Relaxed point defects in SrN6 (Fddd)

Each is one defect in a periodic cell, named by the atoms that it adds and removes. Nearby atoms may have rearranged, and its site needn't be the most stable one. Unless it was free, the lattice is the bulk crystal's, which may come from another functional.

One Sr vacancy (N48Sr7, charge -2), loosely relaxed in r2SCAN+rVV10:
55
Lattice="6.0823 5.7736 5.8064 -6.0823 5.7736 5.8064 6.0823 -5.7736 5.8064" pbc="T T T"
N 3.146 0.581 3.049
N -1.616 2.308 3.039
Sr 2.302 -1.427 4.372
Sr -0.77 4.303 4.391
N 3.151 3.49 5.726
N -4.721 5.022 5.702
N 5.335 -1.407 5.802
N 0.76 1.444 5.833
N 5.95 2.21 5.81
N -3.811 4.293 5.801
N 2.288 4.289 5.786
N 1.421 5.086 5.809
N 4.398 -0.675 5.875
N 1.633 0.653 5.857
N -0.112 2.234 5.861
N -2.875 3.561 5.876
Sr 3.822 1.446 7.245
N -0.107 0.648 8.641
N 1.631 2.236 8.644
N 4.4 3.561 8.632
N 2.865 6.367 8.628
N -1.333 8.065 8.627
N 2.286 -1.405 8.724
N 8.355 -1.41 8.71
N 5.951 0.674 8.696
N 0.762 1.442 8.668
N 6.845 1.442 8.712
N 7.738 2.21 8.696
N -0.761 4.289 8.726
N 5.334 4.296 8.708
N 0.103 5.089 8.706
N 7.448 -2.142 8.811
N 3.146 -0.602 8.783
N -1.621 3.485 8.783
N 6.242 5.027 8.809
N -2.146 7.206 8.756
N 3.678 7.228 8.752
Sr 2.293 4.288 10.14
N 10.545 0.581 11.455
N 3.142 2.302 11.455
N 0.163 3.639 11.51
N 4.458 5.167 11.539
N 9.754 1.431 11.554
N 3.934 1.453 11.555
N 6.186 3.567 11.608
N 5.32 4.365 11.592
N 1.658 6.451 11.611
N 0.763 7.217 11.598
N 4.75 0.595 11.686
N 8.94 2.289 11.684
Sr 6.837 1.437 13.047
Sr 3.796 7.227 13.052
N 3.206 5.098 14.44
N 7.505 3.568 14.507
Sr 5.311 4.342 15.935

One Sr vacancy (N48Sr7, charge -1, atomic moments summing to 0.7 μB), loosely relaxed in r2SCAN+rVV10:
55
Lattice="6.0823 5.7736 5.8064 -6.0823 5.7736 5.8064 6.0823 -5.7736 5.8064" pbc="T T T"
N 3.123 0.606 3.043
N -1.596 2.284 3.036
Sr 2.285 -1.443 4.376
Sr -0.759 4.313 4.385
N 3.154 3.504 5.719
N -4.727 5.027 5.737
N 5.334 -1.423 5.83
N 0.761 1.443 5.828
N 5.938 2.197 5.798
N -3.809 4.308 5.828
N 2.29 4.304 5.773
N 1.424 5.103 5.788
N 4.389 -0.703 5.898
N 1.631 0.65 5.852
N -0.11 2.236 5.854
N -2.865 3.587 5.898
Sr 3.78 1.444 7.247
N 4.391 3.586 8.61
N 2.881 6.349 8.614
N -1.352 8.086 8.612
N 2.29 -1.42 8.737
N 8.358 -1.427 8.682
N -0.105 0.647 8.652
N 5.94 0.687 8.71
N 0.763 1.443 8.677
N 6.845 1.442 8.723
N 1.63 2.239 8.653
N 7.75 2.197 8.708
N -0.765 4.304 8.738
N 5.333 4.31 8.68
N 0.099 5.105 8.725
N -2.167 7.229 8.747
N 3.695 7.207 8.744
N 7.443 -2.149 8.774
N 3.151 -0.617 8.79
N -1.626 3.502 8.789
N 6.249 5.032 8.771
Sr 2.285 4.309 10.134
N 10.566 0.605 11.459
N 3.122 2.278 11.457
N 0.171 3.632 11.547
N 4.456 5.151 11.531
N 3.915 1.43 11.562
N 9.773 1.455 11.562
N 6.183 3.55 11.59
N 5.319 4.349 11.58
N 1.669 6.465 11.601
N 0.762 7.218 11.588
N 4.731 0.574 11.698
N 8.957 2.31 11.697
Sr 6.84 1.443 13.051
Sr 3.836 7.226 13.053
N 3.217 5.072 14.418
N 7.509 3.553 14.528
Sr 5.321 4.324 15.931

One N vacancy (N47Sr8, charge +1), loosely relaxed in r2SCAN+rVV10:
55
Lattice="6.0823 5.7736 5.8064 -6.0823 5.7736 5.8064 6.0823 -5.7736 5.8064" pbc="T T T"
Sr 0.797 1.388 1.523
N 2.933 0.652 2.924
N -1.381 2.229 2.857
Sr 2.19 -1.478 4.292
N 5.809 1.981 5.72
N 1.727 0.643 5.815
N 0.832 1.417 5.785
N -0.06 2.185 5.787
N -2.902 3.543 5.788
N 3.166 3.637 5.84
N -3.815 4.286 5.832
N 2.258 4.39 5.821
N -4.73 5.031 5.85
N 1.351 5.142 5.775
N 5.804 -1.663 5.977
N 4.863 -1.07 6.047
Sr 3.725 1.523 7.35
N 7.419 -2.143 8.598
N 3.173 -0.71 8.628
N 7.699 2.219 8.631
N 2.915 6.464 8.634
N 2.266 -1.465 8.675
N 8.334 -1.399 8.656
N -0.118 0.631 8.65
N 5.904 0.692 8.674
N 0.734 1.442 8.708
N 6.802 1.455 8.669
N 1.587 2.258 8.733
N 4.421 3.561 8.736
N 5.303 4.34 8.72
N 6.185 5.119 8.744
N -2.29 7.236 8.707
N 3.808 7.234 8.666
N -1.433 8.04 8.652
N -1.644 3.543 8.83
N -0.775 4.34 8.802
N 0.096 5.137 8.813
Sr 2.328 4.382 10.107
Sr 5.293 -1.433 10.165
Sr -0.772 10.113 10.191
N 10.88 0.919 11.522
N 4.59 0.722 11.597
N 3.696 1.488 11.593
N 9.93 1.616 11.577
N 2.799 2.259 11.621
N 6.187 3.555 11.58
N 5.306 4.338 11.603
N 4.424 5.12 11.586
N 0.692 7.08 11.576
N 8.992 2.325 11.66
N 1.641 6.385 11.651
Sr 6.805 1.467 13.052
Sr 3.818 7.226 13.053
N 3.16 5.118 14.548
N 7.448 3.555 14.555

One N vacancy (N47Sr8, charge -1, atomic moments summing to 1.1 μB), relaxed in r2SCAN+rVV10:
55
Lattice="6.0823 5.7736 5.8064 -6.0823 5.7736 5.8064 6.0823 -5.7736 5.8064" pbc="T T T"
Sr 0.764 1.438 1.468
N 2.925 0.682 2.86
N -1.404 2.205 2.858
Sr 2.112 -1.246 4.452
Sr -0.599 4.13 4.457
N 1.202 1.007 5.67
N 0.312 1.874 5.673
N 5.247 -1.422 5.841
N 4.342 -0.667 5.827
N 5.912 2.169 5.841
N -2.821 3.551 5.827
N 3.229 3.592 5.767
N -3.726 4.306 5.842
N 2.329 4.351 5.804
N -4.633 5.059 5.821
N 1.439 5.128 5.822
Sr 3.616 1.437 7.203
Sr 0.762 7.218 7.258
N 7.555 -2.185 8.632
N 6.129 5.072 8.632
N 8.437 -1.402 8.656
N -0.081 0.618 8.741
N 5.965 0.649 8.711
N 0.761 1.442 8.75
N 6.843 1.442 8.725
N 7.722 2.235 8.71
N 1.602 2.265 8.736
N 4.364 3.509 8.71
N 5.248 4.289 8.655
N 2.923 6.403 8.658
N -2.28 7.241 8.672
N 3.801 7.192 8.672
N -1.401 8.03 8.657
N 2.315 -1.485 8.771
N 3.189 -0.697 8.783
N -1.668 3.583 8.781
N -0.793 4.371 8.77
N 0.086 5.161 8.792
Sr 2.251 4.345 10.184
Sr -0.726 10.086 10.184
N 4.694 0.614 11.619
N 10.771 0.72 11.592
N 3.805 1.386 11.587
N 9.881 1.499 11.587
N 2.914 2.164 11.591
N 8.993 2.273 11.619
N 6.165 3.529 11.628
N 0.071 3.597 11.626
N 5.274 4.305 11.61
N 4.374 5.063 11.573
N 1.689 6.49 11.646
N 0.76 7.216 11.634
Sr 3.994 7.226 13.005
N 3.239 5.151 14.516
N 7.518 3.498 14.599

One N vacancy (N47Sr8, charge -3), loosely relaxed in r2SCAN+rVV10:
55
Lattice="6.0823 5.7736 5.8064 -6.0823 5.7736 5.8064 6.0823 -5.7736 5.8064" pbc="T T T"
N 2.955 0.67 2.849
N -1.481 2.182 3.121
Sr 2.511 -1.528 4.458
N 5.824 -1.668 5.8
N 1.71 0.596 5.796
N 0.811 1.362 5.775
N -0.097 2.121 5.79
N 5.914 2.213 5.766
N 3.073 3.438 5.806
N -2.883 3.569 5.806
N 2.184 4.211 5.822
N -3.779 4.344 5.846
N 1.306 5.002 5.809
N -4.672 5.109 5.85
N 4.174 -3.953 6.033
N 4.955 -0.861 6.008
Sr 6.49 -4.24 7.054
Sr 3.903 1.291 7.213
N -0.113 0.597 8.589
N 0.762 1.391 8.632
N 1.639 2.182 8.647
N 7.777 2.288 8.648
N -1.574 3.564 8.594
N -0.733 4.391 8.601
N 0.113 5.211 8.634
N -2.278 7.262 8.645
N -1.421 8.078 8.607
N 7.366 -2.237 8.694
N 8.268 -1.473 8.674
N 6.881 1.518 8.724
N 4.367 3.547 8.718
N 5.258 4.332 8.704
N 6.147 5.109 8.716
N 2.256 -1.435 8.775
N 3.152 -0.662 8.763
N 5.981 0.751 8.78
N 2.847 6.393 8.781
N 3.723 7.178 8.874
Sr 5.3 -1.411 10.153
Sr 2.072 4.319 10.207
N 10.629 0.628 11.525
N 4.63 0.773 11.599
N 3.68 1.475 11.583
N 2.731 2.18 11.581
N 6.236 3.657 11.578
N 5.273 4.337 11.594
N 4.311 5.027 11.589
N 0.758 7.248 11.608
N 9.089 2.352 11.74
N 1.686 6.515 11.661
Sr 7.018 1.528 12.915
Sr 3.805 7.184 13.073
N 3.081 5.068 14.459
N 7.443 3.571 14.62
Sr 5.194 4.448 16.066

One N vacancy (N47Sr8, charge -2, atomic moments summing to 0.6 μB), loosely relaxed in r2SCAN+rVV10:
55
Lattice="6.0823 5.7736 5.8064 -6.0823 5.7736 5.8064 6.0823 -5.7736 5.8064" pbc="T T T"
N 2.962 0.675 2.88
N -1.473 2.171 3.132
Sr -0.771 4.338 4.366
Sr 2.498 -1.526 4.454
N 5.746 -1.717 5.838
N 1.71 0.613 5.81
N 0.813 1.379 5.785
N -0.085 2.144 5.806
N 5.941 2.225 5.799
N 3.085 3.443 5.806
N -2.895 3.553 5.817
N 2.2 4.221 5.82
N 1.327 5.013 5.799
N 4.868 -0.901 5.915
N -3.781 4.338 5.857
N -4.661 5.116 5.858
Sr 6.484 -4.22 7.056
Sr 3.882 1.31 7.203
N 8.278 -1.474 8.643
N -0.093 0.602 8.585
N 0.768 1.406 8.635
N 1.632 2.209 8.647
N 7.75 2.28 8.639
N -1.569 3.556 8.604
N -0.729 4.383 8.606
N 0.115 5.205 8.635
N -1.404 8.073 8.62
N 7.376 -2.236 8.681
N 6.87 1.501 8.713
N 4.382 3.522 8.732
N 5.264 4.316 8.704
N 6.14 5.104 8.711
N -2.265 7.261 8.669
N 2.26 -1.436 8.789
N 3.145 -0.651 8.788
N 5.989 0.715 8.761
N 2.848 6.39 8.782
N 3.728 7.17 8.882
Sr 2.094 4.326 10.195
N 10.633 0.645 11.503
N 4.337 5.074 11.548
N 4.616 0.758 11.596
N 3.688 1.483 11.584
N 2.757 2.211 11.602
N 6.214 3.645 11.563
N 5.277 4.356 11.571
N 0.766 7.245 11.614
N 9.072 2.356 11.729
N 1.669 6.489 11.656
N 10.233 1.824 11.822
Sr 7.013 1.522 12.924
Sr 3.808 7.198 13.079
N 3.093 5.065 14.439
N 7.458 3.563 14.629
Sr 5.193 4.459 16.069

One interstitial Sr atom (N48Sr9, charge +2), loosely relaxed in r2SCAN+rVV10:
57
Lattice="6.0823 5.7736 5.8064 -6.0823 5.7736 5.8064 6.0823 -5.7736 5.8064" pbc="T T T"
N -1.453 2.237 2.711
N 2.859 0.589 2.867
Sr 2.281 -1.471 4.433
N 0.706 1.421 5.71
N -0.215 2.152 5.65
N 5.317 -1.471 5.813
N 4.386 -0.753 5.805
N 1.62 0.681 5.792
N -2.854 3.703 5.759
N 2.326 4.221 5.845
N -3.767 4.43 5.803
N 1.376 4.898 5.801
N -4.704 5.161 5.806
N 3.296 3.533 5.851
Sr 5.437 4.259 6.953
Sr 3.688 1.243 7.245
Sr 0.832 7.055 7.239
Sr 6.961 -4.136 7.273
N 7.41 2.595 8.324
N 6.725 1.628 8.449
N 3.165 6.158 8.437
N 6.028 0.686 8.518
N -0.103 0.791 8.525
N 3.892 7.095 8.503
N -1.423 7.869 8.48
N 0.803 1.537 8.614
N -2.317 7.111 8.596
N 7.538 -2.112 8.716
N 3.124 -0.756 8.729
N 1.717 2.278 8.665
N -0.765 4.327 8.745
N 2.322 -1.619 8.755
N 8.311 -1.225 8.766
N -1.683 3.588 8.756
N 0.152 5.066 8.768
N 9.079 -0.335 8.865
N 4.591 3.448 9.339
N 6.047 5.312 9.328
N 5.308 4.389 9.42
Sr 5.334 -1.451 10.053
Sr 2.264 4.339 10.242
N 9.971 1.288 11.415
N 9.044 2.002 11.374
N 1.656 6.597 11.403
N 0.716 7.292 11.364
N -0.243 7.99 11.353
N 10.914 0.571 11.479
N 4.79 0.722 11.454
N 3.864 1.45 11.514
N 2.946 2.182 11.6
N 0.165 3.585 11.592
N 6.312 3.629 11.973
N 5.345 4.303 12.033
N 4.375 4.974 12.059
Sr 3.765 7.364 13.014
N 7.607 3.29 14.634
Sr 5.279 4.327 15.239

One interstitial Sr atom (N48Sr9, charge +1, atomic moments summing to 0.7 μB), loosely relaxed in r2SCAN+rVV10:
57
Lattice="6.0823 5.7736 5.8064 -6.0823 5.7736 5.8064 6.0823 -5.7736 5.8064" pbc="T T T"
N -1.48 2.28 2.719
N 2.908 0.615 2.88
Sr 2.202 -1.417 4.4
N 0.715 1.438 5.735
N -0.233 2.137 5.66
N 3.296 3.533 5.724
N -3.795 4.422 5.746
N -4.735 5.144 5.679
N 4.382 -0.749 5.847
N 1.657 0.739 5.836
N -2.869 3.705 5.774
N 2.329 4.221 5.79
N 1.376 4.9 5.819
N 5.32 -1.463 5.854
Sr 5.414 4.258 6.996
Sr 0.82 7.066 7.225
Sr 6.919 -4.203 7.344
Sr 3.735 1.315 7.317
N 7.489 2.496 8.352
N 3.106 6.232 8.429
N 6.055 0.63 8.536
N -0.132 0.779 8.523
N 6.774 1.557 8.471
N 3.853 7.147 8.502
N -1.382 7.901 8.482
N 0.769 1.534 8.616
N -2.274 7.14 8.605
N 7.533 -2.154 8.747
N 2.334 -1.583 8.749
N 3.133 -0.718 8.749
N 1.675 2.282 8.667
N 8.309 -1.269 8.777
N -1.679 3.595 8.771
N -0.76 4.335 8.766
N 0.159 5.075 8.793
N 9.079 -0.38 8.861
N 4.541 3.445 9.087
N 6.111 5.268 9.079
N 5.279 4.398 9.467
Sr 5.337 -1.448 10.084
Sr 2.375 4.291 10.225
N 9.93 1.327 11.397
N 8.996 2.034 11.356
N 1.696 6.577 11.382
N 0.75 7.267 11.365
N -0.21 7.964 11.374
N 10.876 0.614 11.461
N 4.8 0.717 11.472
N 3.854 1.42 11.538
N 2.914 2.122 11.634
N 0.175 3.596 11.639
N 6.32 3.65 12.004
N 5.337 4.3 12.071
N 4.352 4.948 12.116
Sr 3.755 7.353 13.04
N 7.621 3.323 14.61
Sr 5.302 4.334 15.302

One interstitial N atom (N49Sr8, charge +1), loosely relaxed in r2SCAN+rVV10:
57
Lattice="6.0823 5.7736 5.8064 -6.0823 5.7736 5.8064 6.0823 -5.7736 5.8064" pbc="T T T"
Sr 0.754 1.434 1.471
N -1.434 2.241 2.846
N 2.885 0.699 2.95
Sr -0.75 4.215 4.397
Sr 2.304 -1.414 4.477
N -3.695 4.417 5.603
N -4.577 5.197 5.581
N 3.2 3.518 5.724
N -2.871 3.576 5.664
N 0.798 1.373 5.818
N -0.107 2.122 5.755
N 2.297 4.273 5.807
N 5.302 -1.54 5.85
N 4.437 -0.743 5.931
N 1.701 0.625 5.919
N 1.39 5.024 5.856
Sr 3.81 1.503 7.232
N 6.768 3.395 7.284
Sr 0.77 7.187 7.299
N 7.728 2.889 7.568
N -1.483 8.077 8.519
N 7.406 -2.018 8.599
N 2.384 -1.384 8.642
N 1.658 2.249 8.639
N 8.326 -1.284 8.681
N 3.279 -0.616 8.707
N -0.116 0.697 8.691
N 0.772 1.472 8.685
N -1.728 3.54 8.726
N -0.845 4.327 8.741
N 3.77 7.234 8.738
N -2.334 7.274 8.656
N 4.421 3.58 8.847
N 0.033 5.11 8.79
N 2.889 6.451 8.791
N 5.221 4.444 8.93
N 6.063 5.265 9.013
N 6.176 0.806 9.107
N 7.099 1.331 9.449
Sr 2.238 4.282 10.203
N -0.261 7.687 11.211
N 0.084 3.44 11.544
N 0.675 7.014 11.452
N 4.716 0.643 11.557
N 3.812 1.403 11.564
N 9.898 1.352 11.62
N 9.02 2.141 11.598
N 2.91 2.158 11.607
N 6.232 3.5 11.607
N 10.774 0.565 11.677
N 5.317 4.239 11.694
N 4.4 4.977 11.736
N 1.619 6.374 11.759
Sr 3.901 7.188 12.995
N 7.572 3.622 14.431
N 3.141 5.246 14.602
Sr 5.345 4.327 15.884

One interstitial N atom (N49Sr8, charge +3), loosely relaxed in r2SCAN+rVV10:
57
Lattice="6.0823 5.7736 5.8064 -6.0823 5.7736 5.8064 6.0823 -5.7736 5.8064" pbc="T T T"
Sr 0.663 1.469 1.477
N 2.844 0.621 2.82
N -1.47 2.336 2.802
Sr 2.263 -1.449 4.397
N -0.197 2.168 5.638
N 0.722 1.424 5.7
N 3.186 3.487 5.732
N 5.4 -1.338 5.842
N 4.455 -0.633 5.791
N 1.632 0.686 5.794
N 2.31 4.274 5.825
N 6.077 2.57 5.948
N 1.428 5.056 5.879
N -2.594 4.068 5.996
N -3.736 3.909 6.088
N 6.191 3.819 6.292
Sr 3.731 1.401 7.266
Sr 0.793 7.202 7.299
N 7.74 2.348 8.413
N 6.887 1.535 8.522
N 8.275 -1.393 8.59
N -0.112 0.641 8.596
N 6.033 0.727 8.584
N 0.76 1.435 8.62
N 1.633 2.219 8.608
N -1.674 3.644 8.568
N 7.551 -2.313 8.677
N 4.517 3.535 8.685
N -0.752 4.377 8.677
N -2.336 7.147 8.677
N 3.767 7.3 8.725
N -1.429 7.906 8.69
N 5.309 4.403 8.805
N 0.158 5.109 8.809
N 2.909 6.491 8.808
N 6.109 5.259 8.936
N 2.227 -1.443 9.046
N 3.119 -0.679 8.979
Sr 5.533 -1.405 10.033
Sr 2.345 4.218 10.041
N 1.59 6.635 11.237
N 10.821 0.703 11.497
N 9.894 1.437 11.525
N 2.875 2.014 11.518
N 1.035 7.604 11.46
N 3.718 1.206 11.608
N 8.967 2.163 11.575
N 4.573 0.39 11.744
N 6.177 3.535 11.703
N 0.273 3.742 11.675
N 5.241 4.25 11.714
N 4.298 4.963 11.703
N 1.168 10.296 12.165
Sr 3.963 7.226 13.061
N 2.918 5.31 14.357
N 7.42 3.552 14.966
Sr 4.96 4.421 15.612

One interstitial N atom (N49Sr8, charge -1), loosely relaxed in r2SCAN+rVV10:
57
Lattice="6.0823 5.7736 5.8064 -6.0823 5.7736 5.8064 6.0823 -5.7736 5.8064" pbc="T T T"
Sr 0.734 1.446 1.745
N -1.576 2.396 2.854
Sr 2.289 -1.55 4.284
N 0.6 1.377 4.403
N 1.408 0.705 5.274
N 0.103 2.136 5.449
N 3.119 3.59 5.661
N 2.245 4.373 5.735
N 4.334 -0.689 5.843
N -4.623 5.169 5.816
N 1.367 5.159 5.785
N 6.138 -2.212 5.876
N 5.239 -1.449 5.878
N 5.911 2.187 5.929
N -2.849 3.614 5.874
N -3.74 4.391 5.863
N 0.924 1.44 6.327
Sr 3.486 1.474 7.177
Sr 0.752 7.228 7.289
N 6.259 4.747 8.494
N 7.458 -1.943 8.585
N 8.465 -1.336 8.571
N 4.216 3.578 8.628
N 5.241 4.162 8.554
N -3.038 6.281 8.608
N 5.851 0.793 8.69
N 6.859 1.406 8.709
N 7.868 2.021 8.701
N -2.207 7.106 8.732
N 3.693 7.323 8.739
N 2.22 -1.416 8.751
N 3.08 -0.613 8.752
N -1.538 3.484 8.756
N -0.69 4.301 8.752
N 0.159 5.12 8.779
N 2.871 6.476 8.765
N -1.365 7.93 8.807
N -0.164 0.697 9.031
N 0.74 1.447 9.096
N 1.647 2.194 9.108
Sr 5.33 -1.378 10.147
Sr 2.268 4.372 10.286
Sr -0.742 10.078 10.271
N 5.379 4.311 11.524
N 4.519 5.111 11.457
N 4.656 0.727 11.65
N 6.24 3.507 11.564
N 9.896 1.394 11.722
N 3.785 1.521 11.726
N 9.017 2.179 11.665
N 1.695 6.519 11.701
N 0.761 7.24 11.703
N 10.771 0.611 11.823
N 2.921 2.313 11.849
Sr 4.089 7.201 12.961
N 3.399 5.04 14.381
N 7.443 3.549 14.589

One interstitial N atom (N49Sr8, charge -3), loosely relaxed in r2SCAN+rVV10:
57
Lattice="6.0823 5.7736 5.8064 -6.0823 5.7736 5.8064 6.0823 -5.7736 5.8064" pbc="T T T"
N 2.825 0.689 2.888
N -1.367 2.173 2.896
Sr 2.286 -1.58 4.255
N 5.357 -1.454 5.613
N 4.529 -0.623 5.557
N -3.058 3.493 5.566
N -3.89 4.321 5.614
N -4.724 5.159 5.625
N 1.679 0.73 5.723
N 0.731 1.438 5.719
N -0.216 2.146 5.742
N 3.335 3.49 5.754
N 2.336 4.118 5.85
N 1.35 4.752 5.922
Sr 6.809 -4.344 7.242
Sr 3.947 1.342 7.245
N 2.98 -0.854 8.435
N -1.519 3.716 8.444
N 2.127 -1.661 8.513
N -0.656 4.513 8.514
N 7.415 -2.191 8.632
N -0.147 0.644 8.581
N 0.737 1.424 8.604
N 1.62 2.204 8.594
N 6.208 5.042 8.625
N 0.207 5.315 8.622
N 2.968 6.37 8.552
N -1.484 8.011 8.566
N 8.344 -1.46 8.667
N 4.38 3.556 8.742
N 5.287 4.302 8.675
N -2.369 7.242 8.658
N 3.84 7.153 8.655
N 5.613 0.702 8.769
N 8.037 2.148 8.787
N 6.249 1.053 9.861
N 7.397 1.782 9.872
Sr 2.24 4.323 10.047
Sr 5.259 -1.328 10.059
N 0.106 3.479 11.438
N 4.234 5.161 11.541
N 1.582 6.382 11.482
N 0.739 7.203 11.46
N -0.103 8.023 11.475
N 10.797 0.632 11.56
N 2.832 2.243 11.587
N 5.22 4.516 11.65
N 3.597 1.343 11.684
N 10.035 1.532 11.677
N 6.194 3.864 11.732
N 4.336 0.447 11.848
N 9.299 2.427 11.86
Sr 6.821 1.424 12.399
Sr 3.613 7.298 13.057
N 7.355 3.302 14.433
N 3.178 5.05 14.523
Sr 5.314 4.303 15.842

One interstitial N atom (N49Sr8, charge +2, atomic moments summing to 0.7 μB), loosely relaxed in r2SCAN+rVV10:
57
Lattice="6.0823 5.7736 5.8064 -6.0823 5.7736 5.8064 6.0823 -5.7736 5.8064" pbc="T T T"
Sr 0.691 1.43 1.461
N 2.87 0.61 2.813
N -1.445 2.313 2.818
Sr 2.273 -1.439 4.397
N 0.74 1.441 5.732
N -0.164 2.201 5.688
N 3.172 3.47 5.695
N 4.441 -0.638 5.819
N 1.639 0.687 5.813
N 2.31 4.272 5.79
N 1.446 5.073 5.844
N 5.362 -1.376 5.851
N -2.722 3.95 5.883
N 6.063 2.481 5.969
N -3.864 3.763 6.012
N 6.112 3.738 6.289
Sr 3.75 1.42 7.29
Sr 0.795 7.205 7.294
N 7.73 2.33 8.52
N 8.255 -1.401 8.585
N -0.12 0.667 8.594
N 6.033 0.692 8.573
N 0.753 1.46 8.628
N 6.88 1.51 8.573
N 1.628 2.242 8.624
N -1.666 3.62 8.621
N 7.505 -2.3 8.68
N -0.751 4.364 8.693
N -2.326 7.156 8.651
N 3.782 7.283 8.73
N -1.437 7.934 8.65
N 4.478 3.533 8.751
N 5.293 4.384 8.834
N 0.156 5.107 8.792
N 2.917 6.48 8.805
N 6.114 5.224 8.93
N 2.209 -1.429 8.982
N 3.105 -0.665 8.962
Sr 5.486 -1.39 10.082
Sr 2.325 4.246 10.132
N 1.656 6.655 11.312
N 10.819 0.68 11.496
N 9.907 1.432 11.536
N 2.83 2.011 11.527
N 1.191 7.699 11.532
N 4.745 0.635 11.609
N 3.79 1.326 11.555
N 8.995 2.175 11.6
N 6.229 3.578 11.712
N 0.204 3.666 11.664
N 5.295 4.295 11.724
N 4.359 5.016 11.711
N 1.096 10.239 12.109
Sr 3.928 7.237 13.061
N 2.924 5.281 14.34
N 7.398 3.568 14.855
Sr 4.972 4.435 15.599

One interstitial N atom (N49Sr8, charge -2, atomic moments summing to 0.6 μB), loosely relaxed in r2SCAN+rVV10:
57
Lattice="6.0823 5.7736 5.8064 -6.0823 5.7736 5.8064 6.0823 -5.7736 5.8064" pbc="T T T"
Sr 0.738 1.43 1.459
N 2.904 0.616 2.831
N -1.429 2.241 2.831
Sr 2.22 -1.577 4.271
N 5.305 -1.48 5.734
N 4.412 -0.719 5.669
N 1.668 0.701 5.706
N 0.737 1.429 5.694
N -0.194 2.157 5.709
N -2.944 3.573 5.669
N -3.836 4.336 5.734
N 3.281 3.513 5.751
N -4.729 5.109 5.756
N 2.327 4.2 5.88
N 1.378 4.886 5.978
Sr 3.916 1.363 7.197
N 5.854 0.433 8.367
N 7.79 2.412 8.377
N -0.132 0.632 8.571
N 0.736 1.429 8.587
N 1.605 2.226 8.568
N 2.919 6.418 8.578
N -2.313 7.191 8.632
N 3.786 7.215 8.632
N -1.448 7.99 8.577
N 7.532 -2.28 8.743
N 2.18 -1.511 8.665
N 8.388 -1.47 8.721
N 2.991 -0.659 8.684
N -1.521 3.517 8.677
N 4.387 3.521 8.73
N 5.25 4.324 8.717
N -0.711 4.37 8.662
N 6.108 5.131 8.738
N 0.104 5.226 8.693
N 6.393 0.861 9.444
N 7.227 1.997 9.446
Sr 5.333 -1.339 10.073
Sr 2.229 4.318 10.06
N 1.619 6.43 11.401
N 0.734 7.204 11.387
N -0.15 7.979 11.406
N 10.816 0.615 11.592
N 3.671 1.42 11.627
N 9.965 1.436 11.626
N 2.819 2.241 11.589
N 0.118 3.523 11.563
N 4.27 5.117 11.554
N 4.508 0.6 11.712
N 9.127 2.255 11.708
N 5.225 4.432 11.684
N 6.177 3.749 11.785
Sr 6.818 1.43 12.776
Sr 3.641 7.267 13.002
N 7.446 3.408 14.497
N 3.166 5.109 14.539
Sr 5.319 4.313 15.869

Sr in place of one N atom (N47Sr9, charge +1, atomic moments summing to 1.3 μB), loosely relaxed in r2SCAN+rVV10:
56
Lattice="6.0823 5.7736 5.8064 -6.0823 5.7736 5.8064 6.0823 -5.7736 5.8064" pbc="T T T"
Sr 0.831 1.367 2.151
N -1.447 2.283 3.053
Sr 2.389 -1.539 4.398
N 1.652 0.847 5.284
N 0.744 1.573 5.497
N 5.889 2.104 5.732
N -0.153 2.305 5.718
N 3.1 3.638 5.79
N 2.204 4.398 5.841
N -4.801 5.369 5.794
N 5.507 -1.688 5.939
N -3.91 4.588 5.888
N 1.304 5.165 5.859
N 4.635 -0.894 5.997
N -3.032 3.811 5.964
Sr 3.702 1.396 7.182
N 0.968 1.201 8.202
N -0.072 0.554 8.511
N 1.622 2.223 8.55
N 4.439 3.483 8.639
N -2.932 6.171 8.587
N 2.844 6.548 8.635
N -2.206 7.1 8.641
N -1.475 8.022 8.641
N 3.121 -0.699 8.712
N 5.938 0.748 8.688
N 6.883 1.451 8.703
N 7.831 2.156 8.694
N 5.39 4.171 8.699
N 0.067 5.16 8.728
N 2.255 -1.497 8.767
N 8.34 -1.37 8.769
N -0.704 4.276 8.763
N 6.337 4.864 8.793
N 3.736 7.303 8.771
N 7.43 -2.114 8.872
N -1.465 3.371 8.855
Sr 2.416 4.455 9.957
Sr -0.798 10.051 10.121
Sr 5.232 -1.28 10.204
Sr 0.198 1.961 10.511
N 4.47 5.126 11.439
N 4.439 1.024 11.52
N 1.682 6.447 11.546
N 0.746 7.164 11.531
N 3.485 1.695 11.603
N 5.397 4.41 11.581
N 8.946 2.145 11.717
N 2.514 2.38 11.721
N 6.327 3.698 11.692
N 9.825 1.377 11.816
N 10.735 0.619 11.938
Sr 3.849 7.199 12.962
Sr 6.752 1.518 13.056
N 3.172 5.138 14.506
N 7.473 3.479 14.659

Sr in place of one N atom (N47Sr9, charge +3), loosely relaxed in r2SCAN+rVV10:
56
Lattice="6.0823 5.7736 5.8064 -6.0823 5.7736 5.8064 6.0823 -5.7736 5.8064" pbc="T T T"
N -1.341 2.089 3.039
N 2.759 0.595 3.091
Sr 2.455 -1.817 4.194
Sr 0.617 1.182 4.297
N 1.411 5.144 5.531
N 2.27 4.345 5.606
N -4.613 5.017 5.623
N 4.243 -0.557 5.701
N 3.057 3.463 5.669
N 6.1 -2.007 5.842
N 5.174 -1.282 5.791
N -3.737 4.241 5.757
N 5.912 2.2 5.901
N -2.845 3.472 5.856
N 0.125 3.043 6.459
Sr 6.874 -4.303 6.713
N 0.952 2.323 6.706
Sr 0.748 7.145 7.202
Sr 3.759 1.487 7.329
N 3.012 -0.726 8.497
N 5.858 0.574 8.51
N 8.229 -1.735 8.633
N 2.189 -1.567 8.597
N -0.103 0.476 8.621
N 6.798 1.263 8.649
N 5.385 4.282 8.63
N 0.199 4.975 8.645
N 6.337 4.992 8.587
N 2.929 6.376 8.588
N 7.744 1.951 8.75
N 4.453 3.579 8.707
N -0.659 4.173 8.708
N 3.819 7.114 8.733
N 7.309 -2.468 8.813
N -1.494 3.339 8.764
N -2.344 7.046 8.843
N -1.389 7.709 8.759
N 0.735 1.221 8.993
N 1.588 1.976 9.307
Sr 5.067 -1.263 10.012
Sr -0.76 9.935 10.119
Sr 2.28 4.405 10.233
N 4.759 5.502 11.339
N 10.753 0.541 11.502
N 4.685 0.807 11.534
N 5.538 4.615 11.519
N 9.887 1.337 11.589
N 6.343 3.77 11.635
N 1.672 6.51 11.576
N 0.748 7.241 11.623
N 3.89 1.665 11.678
N 9.025 2.131 11.708
N 3.107 2.528 11.863
Sr 3.71 7.075 13.163
N 3.05 4.764 14.284
N 7.45 3.375 14.533
